Relaxed structures: P21/m TiS3(10-1) on Fm-3m CaF2(111)

2 cells of TiS3(10-1) on 5 of CaF2(111), with [010] along [1-21]; the film is strained by +0.5% and −2.3% in the plane and +1.0% along its normal. The learned potential PET-MAD placed the film on the substrate, for up to three pairs of terminations. DFT then relaxed up to 6 Å on each side of the interface, with the rest of the substrate held and the rest of the film rigid, and the same atoms of each slab alone.

The interface (30 Ca, 60 F, 60 S and 20 Ti atoms), relaxed in r2SCAN+rVV10:
170
Lattice="0 6.6465 0 -9.5934 -3.3233 0 0 0 53.76" pbc="T T F"
F -9.589 -3.321 6.634
F -7.67 0.002 6.634
F -3.833 0.002 6.634
F -5.752 3.325 6.634
F -1.914 3.325 6.634
Ca -7.673 -2.217 7.443
Ca -9.591 1.106 7.443
Ca -5.754 1.106 7.443
Ca -1.917 1.106 7.443
Ca -3.835 4.429 7.443
F -9.589 -1.108 8.233
F -5.752 -1.108 8.233
F -7.67 2.216 8.233
F -3.833 2.216 8.233
F -1.914 5.539 8.233
F -7.674 -2.216 9.776
F -5.756 1.107 9.776
F -1.918 1.107 9.776
F -3.837 4.43 9.776
F 0 4.43 9.776
Ca -5.76 -1.108 10.56
Ca -7.678 2.215 10.56
Ca -3.841 2.215 10.56
Ca -0.004 2.215 10.56
Ca -1.922 5.538 10.56
F -7.675 -0.002 11.348
F -3.837 -0.002 11.348
F -5.756 3.322 11.348
F -1.919 3.322 11.348
F 0 6.645 11.348
F -5.756 -1.108 12.919
F -7.675 2.215 12.919
F -3.837 2.216 12.919
F 0 2.215 12.919
F -1.919 5.539 12.919
Ca -7.675 0 13.703
Ca -3.837 0 13.703
Ca 0 0 13.703
Ca -5.756 3.323 13.703
Ca -1.919 3.323 13.703
F -7.675 -2.216 14.486
F -5.756 1.108 14.486
F -1.919 1.108 14.486
F -3.837 4.431 14.486
F 0 4.431 14.486
F -7.675 0 16.052
F -3.837 0 16.052
F 0 0 16.052
F -5.756 3.323 16.052
F -1.919 3.323 16.052
Ca -7.675 -2.216 16.836
Ca -5.756 1.108 16.836
Ca -1.919 1.108 16.836
Ca -3.837 4.431 16.836
Ca 0 4.431 16.836
F -5.756 -1.108 17.619
F -7.675 2.215 17.619
F -3.837 2.216 17.619
F 0 2.215 17.619
F -1.919 5.539 17.619
F -7.678 -2.191 19.2
F -9.588 1.097 19.18
F -5.772 1.116 19.177
F -1.908 1.108 19.181
F -3.827 4.421 19.187
Ca -3.835 2.212 19.949
Ca -1.92 5.527 19.94
Ca -9.563 -1.113 20.001
Ca -5.769 -1.09 19.957
Ca -7.676 2.239 19.99
F -3.856 0.005 20.711
F -5.753 3.333 20.732
F -0.024 6.619 20.739
F -7.689 0.087 20.811
F -1.862 3.273 20.778
F -5.796 -1.09 22.249
F -1.997 5.514 22.229
F -3.856 2.22 22.256
F -9.373 -1.265 22.409
F -7.67 2.415 22.413
Ca -3.872 -0.016 23.035
Ca -1.951 3.289 23.067
Ca -5.686 3.376 23.086
Ca -0.124 6.553 23.075
Ca -7.646 0.068 23.187
F -0.089 4.395 23.632
F -1.96 1.081 23.707
F -5.734 1.163 23.832
F -3.807 4.439 23.819
F -6.863 -1.858 24.506
S -8.55 3.068 26.032
S -8.536 -0.18 26.102
S -5.224 -0.152 26.299
S -5.149 3.065 26.349
S -1.625 4.777 26.435
S -1.692 1.459 26.476
Ti -6.947 -1.876 26.692
Ti -6.997 1.448 26.92
Ti -0.703 -0.209 28.005
Ti -0.707 3.118 28.018
S -5.81 -0.269 28.248
S -2.491 1.458 28.346
S -5.876 3.152 28.252
S -2.528 4.779 28.266
S -8.664 -1.872 28.724
S -8.676 1.454 28.794
S -0.906 -0.202 30.666
S -0.907 3.123 30.668
S -7.075 -0.212 31.067
S -3.686 1.502 31.056
S -7.075 3.111 31.067
S -3.686 4.826 31.056
Ti -8.864 -1.865 31.39
Ti -8.864 1.458 31.39
Ti -2.707 -0.177 32.598
Ti -2.707 3.147 32.598
S -7.887 -0.221 32.93
S -4.498 1.494 32.92
S -7.887 3.103 32.93
S -4.498 4.817 32.92
S -1.083 1.472 33.33
S -1.083 4.796 33.33
S -2.916 -0.188 35.267
S -2.916 3.135 35.267
S -5.707 -1.821 35.665
S -9.097 -0.212 35.676
S -5.707 1.503 35.665
S -9.097 3.111 35.676
Ti -1.292 1.458 35.999
Ti -1.292 4.782 35.999
Ti -4.729 -0.177 37.207
Ti -4.729 3.147 37.207
S -6.52 -1.829 37.529
S -6.52 1.494 37.529
S -0.315 3.103 37.539
S -0.315 6.426 37.539
S -3.104 1.472 37.939
S -3.104 4.796 37.939
S -4.938 -0.188 39.876
S -4.938 3.135 39.876
S -7.728 -1.821 40.275
S -1.525 -0.212 40.286
S -7.728 1.502 40.275
S -1.525 3.111 40.286
Ti -3.313 1.458 40.608
Ti -3.313 4.782 40.608
Ti -6.75 -0.177 41.816
Ti -6.75 3.147 41.816
S -8.541 -1.829 42.138
S -2.336 -0.221 42.149
S -8.541 1.494 42.138
S -2.336 3.103 42.149
S -5.126 1.472 42.549
S -5.126 4.796 42.549
S -6.953 -0.181 44.412
S -6.953 3.142 44.412
S -3.565 -0.181 44.945
S -0.282 1.479 44.896
S -3.565 3.142 44.945
S -0.282 4.803 44.896
Ti -5.362 -1.844 45.228
Ti -5.362 1.48 45.228
Ti -8.64 -0.179 46.239
Ti -8.64 3.144 46.239
S -4.433 -0.182 46.791
S -4.433 3.141 46.791
S -0.777 1.486 46.893
S -0.777 4.809 46.893
S -7.17 -1.841 47.118
S -7.17 1.483 47.118

The strained slab of P21/m TiS3(10-1) alone (60 S and 20 Ti atoms), relaxed in r2SCAN+rVV10:
80
Lattice="0 6.6465 0 -9.5934 -3.3233 0 0 0 34.56" pbc="T T F"
S -8.461 -0.187 6.75
S -8.46 3.136 6.746
S -5.248 -0.19 6.965
S -5.242 3.133 6.975
S -1.579 1.473 7.09
S -1.579 4.797 7.09
Ti -6.989 -1.851 7.623
Ti -6.989 1.473 7.623
Ti -0.665 -0.188 8.661
Ti -0.666 3.135 8.661
S -2.467 1.471 8.928
S -2.467 4.795 8.928
S -5.726 -0.185 8.958
S -5.733 3.139 8.964
S -8.651 -1.851 9.476
S -8.651 1.472 9.476
S -0.9 -0.188 11.34
S -0.9 3.136 11.34
S -7.063 -0.199 11.742
S -3.673 1.516 11.73
S -7.063 3.125 11.742
S -3.673 4.839 11.73
Ti -8.851 -1.852 12.064
Ti -8.851 1.472 12.064
Ti -2.694 -0.163 13.272
Ti -2.694 3.16 13.272
S -7.874 -0.207 13.604
S -4.486 1.507 13.594
S -7.874 3.116 13.604
S -4.486 4.83 13.594
S -1.07 1.486 14.004
S -1.07 4.809 14.004
S -2.903 -0.175 15.941
S -2.903 3.148 15.941
S -5.694 -1.808 16.34
S -5.694 1.516 16.34
S -9.084 -0.199 16.351
S -9.084 3.125 16.351
Ti -1.279 1.472 16.673
Ti -1.279 4.795 16.673
Ti -4.716 -0.163 17.881
Ti -4.716 3.16 17.881
S -6.507 -1.816 18.203
S -6.507 1.507 18.203
S -0.302 3.116 18.214
S -0.302 6.439 18.214
S -3.092 1.486 18.614
S -3.092 4.809 18.614
S -4.925 -0.175 20.55
S -4.925 3.148 20.55
S -7.716 -1.808 20.949
S -7.716 1.516 20.949
S -1.512 -0.199 20.96
S -1.512 3.125 20.96
Ti -3.301 1.472 21.283
Ti -3.301 4.795 21.283
Ti -6.737 -0.163 22.491
Ti -6.737 3.16 22.491
S -8.528 -1.816 22.813
S -2.323 -0.207 22.823
S -8.528 1.507 22.813
S -2.323 3.116 22.823
S -5.113 1.486 23.223
S -5.113 4.809 23.223
S -6.941 -0.168 25.086
S -6.941 3.155 25.086
S -3.552 -0.168 25.619
S -0.269 1.492 25.571
S -3.552 3.155 25.619
S -0.269 4.816 25.571
Ti -5.349 -1.83 25.902
Ti -5.349 1.493 25.902
Ti -8.627 -0.166 26.914
Ti -8.627 3.157 26.914
S -4.421 -0.169 27.466
S -4.421 3.154 27.466
S -0.764 1.499 27.567
S -0.764 4.823 27.567
S -7.157 -1.827 27.793
S -7.157 1.496 27.793
